Crystal record: Y2Fe2O5 (P42/m)

This crystal was built from La2Ni2O5 (P42/m; itself a constructed crystal) by replacing La by Y, then replacing Ni by Co, then replacing Co by Fe.

Structure relaxed by PBEsol in our DFT code. Relaxed separately: the machine-learned potential PET-OMat-S and r2SCAN (our DFT code).

Computing times, on virtual CPUs of a shared AMD EPYC server
Method | k-points | One run
PBEsol (our DFT code) | 5×5×6 | 78 s on 1 CPU
r2SCAN (our DFT code) | 5×5×6 | 98 s on 1 CPU
HSE06 (VASP) | 3×3×3 | not given
PET-OMat-S | n/a | under 1 s on 1 CPU
One run is the wall time to compute the 18-atom cell from scratch, at fixed geometry with those k-points, plus any analysis of its bands, orbitals and charges, which differs between methods.

PBEsol often misses the gap of magnetic compounds like this one. The density of states is a broadened average over interpolated bands, and can be 20% or more from the value at the Fermi level itself. The spins were started parallel, and another order may lie lower.

data_Y2Fe2O5
_symmetry_space_group_name_H-M 'P42/m'
_symmetry_Int_Tables_number 84
_cell_length_a 6.208
_cell_length_b 6.208
_cell_length_c 5.285
_cell_angle_alpha 90
_cell_angle_beta 90
_cell_angle_gamma 90
loop_
_atom_site_label
_atom_site_fract_x
_atom_site_fract_y
_atom_site_fract_z
O1 0 0 0.25
O2 0.4077 0.2059 0.2583
Fe1 0.5818 0.3361 0
Y1 0.1078 0.263 0

Property | Method and value
Formation energy (eV/atom) | PBEsol gives −2.464
Spin moment per atom (μB) | PBEsol gives 0.44, r2SCAN gives 0.89
Volume per atom (Å³) | PBEsol gives 11.31, PET-OMat-S gives 12.83
Bulk modulus (GPa) | PBEsol gives 171
Density of states within 0.4 eV of E_F (states/eV per atom) | PBEsol gives 0.38, r2SCAN gives 0.25
Shear modulus (GPa) | PBEsol gives 68

It has no band gap in PBEsol, and the states at the Fermi level are mainly Fe d. The hybrid HSE06 in our DFT code has no result, as its electronic state failed the program's own checks. The hybrid HSE12s in our DFT code has no result, as its electronic state failed the program's own checks.

At 0 K, PBEsol finds no imaginary vibration at the zone centre, though r2SCAN finds it unstable, with imaginary vibration at the zone centre (down to 1653i cm⁻¹).